Relaxed structures from a DFT study of acetylacetone (enol) adsorbed on Si(100)-(2×1), with one F on each dimer atom

They can include metastable forms and reference structures, such as a clean host or a free molecule. Learned potentials proposed many of the starting structures, and made any amorphous part.

A slab (C5F8H24O2Si56), relaxed in r2SCAN+rVV10 with the first 32 atoms held:
95
Lattice="10.8715 0 0 0 10.8715 0 0 0 31" pbc="T T F"
H 0.805 0.805 5.004
H 6.24 0.804 5
H 1.912 1.912 5.004
H 7.35 1.914 5
H 3.523 3.523 5.004
H 8.957 3.522 5
H 4.63 4.63 5.004
H 10.068 4.632 5
H 0.804 6.24 5
H 6.241 6.241 5.004
H 7.348 7.348 5.004
H 1.914 7.35 5
H 3.522 8.957 5
H 8.959 8.959 5.004
H 4.632 10.068 5
H 10.066 10.066 5.004
Si 0 0 5.927
Si 5.436 0 5.927
Si 2.718 2.718 5.927
Si 8.154 2.718 5.927
Si 0 5.436 5.927
Si 5.436 5.436 5.927
Si 2.718 8.154 5.927
Si 8.154 8.154 5.927
Si 4.077 1.359 7.286
Si 9.513 1.359 7.286
Si 1.359 4.077 7.286
Si 6.795 4.077 7.286
Si 4.077 6.795 7.286
Si 9.513 6.795 7.286
Si 1.359 9.513 7.286
Si 6.795 9.513 7.286
Si 8.139 0.016 8.641
Si 5.451 2.703 8.64
Si 10.856 2.739 8.642
Si 8.175 5.42 8.641
Si 2.696 5.458 8.646
Si 0.023 8.132 8.646
Si 5.414 8.17 8.642
Si 2.734 10.849 8.642
Si 1.359 1.358 9.931
Si 4.076 4.083 9.934
Si 6.793 6.795 9.931
Si 9.518 9.512 9.934
Si 6.792 1.357 10.053
Si 9.534 4.098 10.062
Si 1.363 6.798 10.08
Si 4.053 9.489 10.066
Si 2.71 2.725 11.258
Si 5.424 5.451 11.266
Si 8.161 8.146 11.258
Si 0.015 10.861 11.266
Si 8.167 2.731 11.413
Si 5.418 10.854 11.419
Si 0.015 5.451 11.488
Si 2.706 8.141 11.503
Si 9.565 1.331 12.684
Si 4.019 1.386 12.69
Si 6.766 4.129 12.683
Si 6.821 9.455 12.69
Si 1.433 4.032 12.759
Si 4.12 6.724 12.781
Si 9.468 6.869 12.759
Si 1.289 9.556 12.78
Si 2.205 0.52 13.918
Si 0.494 2.218 13.909
Si 5.001 3.152 13.868
Si 3.308 4.843 13.943
Si 7.653 5.929 13.908
Si 5.956 7.641 13.918
Si 10.279 8.745 13.943
Si 8.587 10.437 13.868
H 1.081 6.52 15.016
O 2.183 7.614 15.159
F 0.102 2.543 15.435
F 5.399 2.756 15.373
F 7.978 5.534 15.434
O 0.402 5.846 15.366
F 8.191 10.835 15.373
F 2.582 0.225 15.453
F 3.1 5.004 15.528
F 5.662 8.018 15.453
F 10.443 8.541 15.528
C 2.232 7.661 16.422
H 3.731 9.188 16.388
C 0.51 5.956 16.684
C 3.179 8.594 17.105
H 10.617 4.043 17.16
C 1.403 6.837 17.233
H 9.444 5.342 17.252
C 10.482 5.081 17.467
H 3.879 8.019 17.716
H 2.625 9.252 17.778
H 1.476 6.91 18.308
H 10.671 5.181 18.532

A slab (C5F8H24O2Si56), relaxed in r2SCAN+rVV10 with the first 32 atoms held:
95
Lattice="10.8715 0 0 0 10.8715 0 0 0 31" pbc="T T F"
H 0.805 0.805 5.004
H 6.24 0.804 5
H 1.912 1.912 5.004
H 7.35 1.914 5
H 3.523 3.523 5.004
H 8.957 3.522 5
H 4.63 4.63 5.004
H 10.068 4.632 5
H 0.804 6.24 5
H 6.241 6.241 5.004
H 7.348 7.348 5.004
H 1.914 7.35 5
H 3.522 8.957 5
H 8.959 8.959 5.004
H 4.632 10.068 5
H 10.066 10.066 5.004
Si 0 0 5.927
Si 5.436 0 5.927
Si 2.718 2.718 5.927
Si 8.154 2.718 5.927
Si 0 5.436 5.927
Si 5.436 5.436 5.927
Si 2.718 8.154 5.927
Si 8.154 8.154 5.927
Si 4.077 1.359 7.286
Si 9.513 1.359 7.286
Si 1.359 4.077 7.286
Si 6.795 4.077 7.286
Si 4.077 6.795 7.286
Si 9.513 6.795 7.286
Si 1.359 9.513 7.286
Si 6.795 9.513 7.286
Si 8.139 0.016 8.641
Si 5.451 2.703 8.641
Si 10.856 2.739 8.642
Si 8.175 5.42 8.642
Si 2.697 5.458 8.646
Si 0.023 8.133 8.646
Si 5.414 8.17 8.642
Si 2.734 10.85 8.642
Si 1.359 1.358 9.932
Si 4.076 4.083 9.934
Si 6.794 6.795 9.932
Si 9.519 9.512 9.934
Si 6.793 1.357 10.053
Si 9.534 4.099 10.062
Si 1.363 6.799 10.08
Si 4.053 9.489 10.066
Si 2.711 2.726 11.258
Si 5.426 5.451 11.266
Si 8.162 8.146 11.258
Si 0.015 10.861 11.266
Si 8.167 2.731 11.413
Si 5.419 10.854 11.419
Si 0.015 5.451 11.488
Si 2.706 8.142 11.503
Si 9.565 1.331 12.684
Si 4.019 1.386 12.69
Si 6.767 4.129 12.685
Si 6.822 9.455 12.691
Si 1.434 4.033 12.76
Si 4.122 6.725 12.78
Si 9.469 6.87 12.76
Si 1.29 9.557 12.781
Si 2.205 0.521 13.918
Si 0.494 2.219 13.909
Si 5.002 3.152 13.868
Si 3.31 4.844 13.943
Si 7.655 5.929 13.91
Si 5.957 7.641 13.919
Si 10.28 8.746 13.943
Si 8.588 10.437 13.868
H 1.1 6.535 15.021
O 2.197 7.636 15.162
F 0.1 2.545 15.435
F 5.399 2.756 15.373
F 7.982 5.535 15.435
O 0.424 5.859 15.372
F 8.192 10.835 15.373
F 2.582 0.228 15.453
F 3.107 5.012 15.528
F 5.663 8.016 15.454
F 10.446 8.543 15.529
C 2.245 7.686 16.426
H 3.772 9.184 16.39
C 0.534 5.969 16.69
C 3.177 8.634 17.108
H 10.705 4.043 17.203
H 9.477 5.292 17.221
C 1.421 6.856 17.238
C 10.518 5.083 17.474
H 2.6 9.335 17.716
H 3.834 8.082 17.784
H 1.495 6.931 18.313
H 10.672 5.221 18.541

A slab (C5F8H24O2Si56), relaxed in r2SCAN+rVV10 with the first 32 atoms held:
95
Lattice="10.8715 0 0 0 10.8715 0 0 0 31" pbc="T T F"
H 0.805 0.805 5.004
H 6.24 0.804 5
H 1.912 1.912 5.004
H 7.35 1.914 5
H 3.523 3.523 5.004
H 8.957 3.522 5
H 4.63 4.63 5.004
H 10.068 4.632 5
H 0.804 6.24 5
H 6.241 6.241 5.004
H 7.348 7.348 5.004
H 1.914 7.35 5
H 3.522 8.957 5
H 8.959 8.959 5.004
H 4.632 10.068 5
H 10.066 10.066 5.004
Si 0 0 5.927
Si 5.436 0 5.927
Si 2.718 2.718 5.927
Si 8.154 2.718 5.927
Si 0 5.436 5.927
Si 5.436 5.436 5.927
Si 2.718 8.154 5.927
Si 8.154 8.154 5.927
Si 4.077 1.359 7.286
Si 9.513 1.359 7.286
Si 1.359 4.077 7.286
Si 6.795 4.077 7.286
Si 4.077 6.795 7.286
Si 9.513 6.795 7.286
Si 1.359 9.513 7.286
Si 6.795 9.513 7.286
Si 8.139 0.016 8.644
Si 5.465 2.691 8.639
Si 10.847 2.742 8.645
Si 8.173 5.417 8.649
Si 2.697 5.456 8.636
Si 0.015 8.136 8.641
Si 5.421 8.172 8.641
Si 2.731 10.857 8.647
Si 1.333 1.35 9.94
Si 4.081 4.073 9.91
Si 6.804 6.807 9.941
Si 9.511 9.509 9.94
Si 6.815 1.364 10.07
Si 9.504 4.071 10.079
Si 1.351 6.791 10.057
Si 4.088 9.519 10.058
Si 2.712 2.724 11.23
Si 5.44 5.427 11.239
Si 10.842 -0.001 11.289
Si 8.155 8.166 11.29
Si 2.72 8.154 11.424
Si 8.186 2.686 11.493
Si 10.852 5.45 11.458
Si 5.465 10.866 11.45
Si 4.044 1.426 12.679
Si 1.394 4.019 12.697
Si 6.76 4.136 12.712
Si 4.121 6.737 12.682
Si 1.324 9.558 12.703
Si 9.508 1.206 12.821
Si 9.48 6.886 12.763
Si 6.87 9.483 12.769
Si 0.523 2.166 13.847
Si 2.252 0.496 13.861
Si 4.902 3.266 13.861
Si 3.19 4.951 13.878
Si 7.647 5.955 13.917
Si 5.916 7.639 13.893
Si 10.41 8.708 13.963
Si 8.548 10.304 14.257
H 5.71 10.738 14.995
F 2.637 0.149 15.392
F 0.266 2.492 15.415
F 5.196 2.913 15.414
F 2.842 5.314 15.406
F 7.967 5.541 15.448
F 5.467 7.932 15.416
F 0.036 8.234 15.419
O 8.119 0.811 15.454
F 8.181 9.277 15.531
C 5.915 0.015 16.059
C 7.084 0.904 16.241
H 9.224 2.232 16.218
H 5.029 0.42 16.539
H 6.136 9.898 16.466
O 9.118 2.941 16.88
C 7.034 1.869 17.252
C 7.975 2.847 17.502
H 6.117 1.923 17.818
H 7.684 4.874 17.94
C 7.758 3.93 18.487
H 6.854 3.775 19.068
H 8.625 4.012 19.145
